Relaxed structures: Y3HfNi8

One point defect at a time was put into Y3HfNi8: Y vacancy (next to 3 Hf, 12 Ni and 1 Y); Y vacancy (next to 12 Ni and 4 Y). The perfect cell has 36 atoms. Its lattice was held, and the atoms relaxed.

Y3HfNi8 (R3m), relaxed in r2SCAN:
{"group": "R3m", "cell": {"a": 4.986, "c": 24.465}, "sites": [["Hf", "3a", 0, 0, 0.3756], ["Ni", "3a", 0, 0, 0.1877], ["Ni", "3a", 0, 0, 0.6876], ["Ni", "9b", 0.0042, 0.5021, 0.9398], ["Ni", "9b", 0.1678, 0.3356, 0.7683], ["Y", "3a", 0, 0, 0.0001], ["Y", "3a", 0, 0, 0.4995], ["Y", "3a", 0, 0, 0.8744]]}

Y3HfNi8 (R3m), relaxed in PBEsol:
{"group": "R3m", "cell": {"a": 4.953, "c": 24.294}, "sites": [["Hf", "3a", 0, 0, 0.3756], ["Ni", "3a", 0, 0, 0.1876], ["Ni", "3a", 0, 0, 0.6876], ["Ni", "9b", 0.0038, 0.5019, 0.9397], ["Ni", "9b", 0.1678, 0.3355, 0.7685], ["Y", "3a", 0, 0, 0], ["Y", "3a", 0, 0, 0.4997], ["Y", "3a", 0, 0, 0.8745]]}

Y3HfNi8 (R3m), relaxed in r2SCAN+rVV10:
{"group": "R3m", "cell": {"a": 4.966, "c": 24.367}, "sites": [["Hf", "3a", 0, 0, 0.3757], ["Ni", "3a", 0, 0, 0.1877], ["Ni", "3a", 0, 0, 0.6876], ["Ni", "9b", 0.0041, 0.5021, 0.9398], ["Ni", "9b", 0.1678, 0.3356, 0.7684], ["Y", "3a", 0, 0, 0], ["Y", "3a", 0, 0, 0.4996], ["Y", "3a", 0, 0, 0.8744]]}

A neutral Y vacancy (next to 3 Hf, 12 Ni and 1 Y) in Y3HfNi8 (R3m), 36-atom cell, relaxed in r2SCAN:
35
Lattice="-7.4792 4.3181 0 7.4792 4.3181 0 -2.4931 -1.4394 -8.1549" pbc="T T T"
Y -4.987 2.871 -7.968
Y -0.007 2.882 -7.968
Ni 0.028 0.016 -7.637
Ni -2.497 4.293 -7.638
Ni 2.469 4.327 -7.638
Hf -2.496 0.717 -7.426
Hf 3.091 1.785 -7.423
Hf -0.627 6.116 -7.426
Ni -1.248 -0.721 -5.601
Ni -4.918 1.422 -5.615
Ni -0.046 1.423 -5.626
Ni -6.27 3.567 -5.626
Ni -3.733 3.632 -5.618
Ni 1.279 3.588 -5.618
Ni 3.756 3.577 -5.612
Ni -1.228 3.667 -5.615
Ni -2.503 5.782 -5.612
Y 2.36 1.363 -4.259
Y -2.416 1.452 -4.245
Y 0.05 5.818 -4.245
Ni -4.97 2.87 -3.551
Ni 0 2.897 -3.551
Ni 4.981 2.876 -3.55
Y -2.498 4.347 -3.025
Y 2.516 4.299 -3.025
Y -0.019 -0.011 -2.471
Ni -3.781 2.187 -1.463
Ni -1.314 2.211 -1.511
Ni 1.307 2.201 -1.509
Ni 3.777 2.181 -1.465
Ni -4.92 4.35 -1.509
Ni 0.003 4.269 -1.463
Ni 4.909 4.356 -1.507
Ni -1.252 6.391 -1.507
Ni 1.258 6.392 -1.511

A neutral Y vacancy (next to 3 Hf, 12 Ni and 1 Y) in Y3HfNi8 (R3m), 36-atom cell, relaxed in PBEsol:
35
Lattice="-7.4298 4.2896 0 7.4298 4.2896 0 -2.4766 -1.4299 -8.0982" pbc="T T T"
Y -4.954 2.85 -7.927
Y -0.009 2.864 -7.927
Ni 0.035 0.02 -7.583
Ni -2.481 4.258 -7.586
Ni 2.447 4.301 -7.586
Hf -2.478 0.728 -7.364
Hf 3.049 1.76 -7.358
Hf -0.608 6.069 -7.364
Ni -1.236 -0.714 -5.552
Ni -4.891 1.417 -5.577
Ni -0.038 1.42 -5.584
Ni -6.219 3.547 -5.584
Ni -3.711 3.603 -5.579
Ni -1.218 3.634 -5.577
Ni 1.264 3.564 -5.579
Ni 3.727 3.556 -5.568
Ni -2.487 5.74 -5.568
Y -2.403 1.44 -4.203
Y 2.354 1.359 -4.212
Y 0.045 5.778 -4.203
Ni -4.937 2.851 -3.53
Ni 0.001 2.878 -3.53
Ni 4.947 2.856 -3.523
Y -2.48 4.314 -3.008
Y 2.496 4.274 -3.008
Y -0.017 -0.01 -2.465
Ni -3.755 2.171 -1.458
Ni -1.303 2.195 -1.506
Ni 1.297 2.186 -1.503
Ni 3.753 2.167 -1.458
Ni 0.003 4.241 -1.458
Ni -4.888 4.32 -1.503
Ni 4.879 4.325 -1.501
Ni -1.245 6.352 -1.501
Ni 1.249 6.353 -1.506

A neutral Y vacancy (next to 3 Hf, 12 Ni and 1 Y) in Y3HfNi8 (R3m), 36-atom cell, relaxed in r2SCAN+rVV10:
35
Lattice="-7.4494 4.3009 0 7.4494 4.3009 0 -2.4831 -1.4336 -8.1222" pbc="T T T"
Y -4.968 2.859 -7.945
Y -0.008 2.87 -7.945
Ni 0.031 0.018 -7.606
Ni -2.488 4.273 -7.609
Ni 2.456 4.311 -7.609
Hf -2.486 0.736 -7.386
Hf 3.059 1.766 -7.382
Hf -0.606 6.081 -7.386
Ni -1.242 -0.717 -5.574
Ni -4.903 1.418 -5.597
Ni -0.041 1.418 -5.603
Ni -6.242 3.557 -5.603
Ni -3.719 3.615 -5.6
Ni -1.224 3.647 -5.597
Ni 1.271 3.574 -5.6
Ni 3.741 3.564 -5.59
Ni -2.493 5.759 -5.59
Y -2.409 1.447 -4.22
Y 2.357 1.361 -4.231
Y 0.049 5.791 -4.22
Ni -4.951 2.859 -3.538
Ni 0.001 2.885 -3.538
Ni 4.961 2.864 -3.536
Y -2.487 4.328 -3.014
Y 2.505 4.284 -3.014
Y -0.018 -0.011 -2.478
Ni -3.765 2.178 -1.458
Ni -1.306 2.199 -1.505
Ni 1.299 2.189 -1.502
Ni 3.762 2.172 -1.459
Ni -4.904 4.332 -1.502
Ni 0.003 4.252 -1.458
Ni 4.893 4.337 -1.501
Ni -1.247 6.37 -1.501
Ni 1.252 6.371 -1.505

A neutral Y vacancy (next to 12 Ni and 4 Y) in Y3HfNi8 (R3m), 36-atom cell, relaxed in r2SCAN:
35
Lattice="-7.4792 4.3181 0 7.4792 4.3181 0 -2.4931 -1.4394 -8.1549" pbc="T T T"
Ni -2.512 4.307 -7.694
Ni -7.471 4.312 -7.649
Ni 2.492 4.329 -7.649
Hf -2.557 1.411 -6.976
Hf -5.042 5.716 -6.976
Hf 0.119 5.826 -6.972
Ni -3.783 3.574 -5.804
Ni -1.238 3.589 -5.768
Ni -2.497 5.769 -5.768
Ni -1.272 -0.721 -5.681
Ni -4.99 1.475 -5.702
Ni 0.005 1.458 -5.681
Ni -6.204 3.577 -5.702
Ni 1.233 3.577 -5.681
Ni 3.758 3.594 -5.681
Y -2.49 2.073 -3.819
Y -4.436 5.443 -3.819
Y -0.538 5.447 -3.835
Ni -5.134 2.793 -3.582
Ni 0.157 2.787 -3.572
Ni 4.985 3.061 -3.572
Y -7.474 4.319 -3.245
Y 2.496 4.322 -3.245
Ni 1.293 2.126 -1.503
Ni 4.981 4.374 -1.503
Ni 1.202 6.451 -1.528
Ni -3.857 2.136 -1.419
Ni -1.121 2.125 -1.414
Ni 3.773 2.285 -1.414
Ni -5.064 4.228 -1.419
Ni 0.09 4.221 -1.445
Ni -1.286 6.604 -1.445
Y -2.474 4.329 -0.431
Y 2.473 4.332 -0.029
Y 0.002 8.612 -0.029

A neutral Y vacancy (next to 12 Ni and 4 Y) in Y3HfNi8 (R3m), 36-atom cell, relaxed in PBEsol:
35
Lattice="-7.4298 4.2896 0 7.4298 4.2896 0 -2.4766 -1.4299 -8.0982" pbc="T T T"
Ni -7.423 4.283 -7.594
Ni -2.493 4.28 -7.639
Ni 2.474 4.299 -7.594
Hf -2.539 1.408 -6.938
Hf -5.004 5.676 -6.938
Hf 0.11 5.783 -6.938
Ni -3.76 3.549 -5.759
Ni -4.962 1.459 -5.657
Ni -6.171 3.552 -5.657
Ni -1.226 3.565 -5.723
Ni -2.479 5.735 -5.723
Ni -1.262 -0.71 -5.637
Ni 0.007 1.444 -5.638
Ni 1.23 3.552 -5.637
Ni 3.731 3.573 -5.638
Y -2.474 2.054 -3.798
Y -4.411 5.409 -3.798
Y -0.521 5.418 -3.817
Ni -5.099 2.775 -3.557
Ni 0.154 2.77 -3.546
Ni 4.953 3.038 -3.546
Y 0.004 0.003 -3.209
Y 2.481 4.292 -3.209
Ni 1.283 2.114 -1.489
Ni 4.949 4.344 -1.489
Ni 1.195 6.409 -1.513
Ni -3.825 2.121 -1.415
Ni -1.122 2.111 -1.409
Ni 3.744 2.263 -1.409
Ni -5.029 4.207 -1.415
Ni 0.085 4.2 -1.44
Ni -1.273 6.553 -1.44
Y -2.46 4.299 -0.431
Y 2.459 4.301 -0.028
Y 0.001 8.559 -0.028

A neutral Y vacancy (next to 12 Ni and 4 Y) in Y3HfNi8 (R3m), 36-atom cell, relaxed in r2SCAN+rVV10:
35
Lattice="-7.4494 4.3009 0 7.4494 4.3009 0 -2.4831 -1.4336 -8.1222" pbc="T T T"
Ni -2.5 4.291 -7.661
Ni -7.443 4.295 -7.618
Ni 2.481 4.31 -7.618
Hf -2.544 1.407 -6.952
Hf -5.02 5.695 -6.952
Hf 0.113 5.8 -6.95
Ni -3.767 3.559 -5.778
Ni -1.266 -0.716 -5.655
Ni -4.972 1.468 -5.677
Ni 0.007 1.451 -5.656
Ni -6.181 3.562 -5.677
Ni -1.232 3.575 -5.741
Ni 1.23 3.562 -5.655
Ni 3.743 3.581 -5.656
Ni -2.487 5.747 -5.741
Y -2.48 2.058 -3.807
Y -4.424 5.425 -3.807
Y -0.525 5.431 -3.825
Ni -5.113 2.783 -3.568
Ni 0.155 2.777 -3.557
Ni 4.966 3.047 -3.557
Y -7.445 4.303 -3.227
Y 2.487 4.304 -3.227
Ni 1.286 2.119 -1.497
Ni 4.961 4.355 -1.497
Ni 1.199 6.427 -1.521
Ni -3.838 2.129 -1.416
Ni -1.121 2.118 -1.411
Ni 3.757 2.271 -1.411
Ni -5.042 4.213 -1.416
Ni 0.085 4.207 -1.441
Ni -1.28 6.572 -1.441
Y -2.466 4.311 -0.426
Y 2.464 4.313 -0.03
Y 0.001 8.579 -0.03
